Relaxed point defects in CaScPd6 (P4/mmm)

Each is one defect in a periodic cell, named by the atoms that it adds and removes. Nearby atoms may have rearranged, and its site needn't be the most stable one. Unless it was free, the lattice is the bulk crystal's, which may come from another functional.

One interstitial C atom (CCa8Pd48Sc8), relaxed in r2SCAN with the lattice free:
65
Lattice="-8.0882 0 -8.0694 0 -8.0882 8.0693 -16.1764 16.1764 -16.1387" pbc="T T T"
Sc -20.224 12.135 -20.169
Pd -22.24 12.14 -18.261
Pd -20.217 14.172 -18.253
Ca -20.221 8.1 -16.142
Ca -16.203 8.068 -16.106
Pd -22.24 10.119 -16.148
Pd -18.186 10.119 -16.134
Ca -16.203 12.17 -16.106
Pd -20.22 6.074 -14.023
Pd -16.172 6.076 -14.023
Pd -18.195 8.099 -14.023
Pd -14.152 8.087 -14.026
Pd -16.184 10.119 -14.026
Pd -14.152 12.151 -14.026
Sc -16.216 4.095 -12.142
Pd -18.196 6.075 -12.105
Pd -14.152 6.061 -12.101
Sc -20.176 8.055 -12.142
Sc -16.168 8.103 -12.1
Sc -12.136 8.103 -12.1
Pd -14.152 10.119 -12.108
Pd -18.188 4.055 -10.183
Pd -14.152 4.092 -10.151
Pd -16.176 6.067 -10.183
Pd -12.128 6.067 -10.183
Pd -18.204 8.096 -10.183
Pd -14.152 8.098 -10.191
Pd -16.173 10.119 -10.191
Pd -12.131 10.119 -10.191
C -14.152 2.031 -10.011
Pd -10.118 2.031 -8.065
Pd -14.152 6.065 -8.065
Pd -10.108 6.075 -8.07
Ca -12.101 -0.02 -8.036
Pd -14.152 2.031 -7.972
Ca -12.101 4.082 -8.036
Pd -12.132 -2.012 -5.953
Pd -8.084 -2.014 -5.953
Pd -10.109 0.011 -5.953
Pd -12.12 2.031 -5.957
Pd -10.109 4.051 -5.953
Pd -6.064 0.017 -5.941
Pd -8.077 2.031 -5.941
Pd -6.064 4.045 -5.941
Sc -12.088 -3.993 -4.073
Sc -8.128 -0.033 -4.073
Sc -8.08 -4.041 -4.03
Pd -10.108 -2.013 -4.036
Pd -6.064 -1.999 -4.032
Pd -10.094 2.031 -4.032
Pd -6.064 2.031 -4.034
Pd -10.116 -4.034 -2.114
Pd -8.087 -2.005 -2.114
Pd -10.099 0.007 -2.114
Pd -6.064 -0.03 -2.081
Pd -8.125 2.031 -2.081
Pd -4.002 2.031 -2.081
Ca -8.083 -8.077 -0.003
Ca -8.083 -4.038 -0.003
Ca -4.044 -4.038 -0.003
Pd -6.064 -2.003 0.004
Pd -2.02 -2.013 -0.001
Pd -4.05 -6.057 2.129
Pd -2.019 -4.037 2.116
Pd -2.034 -6.057 4.038
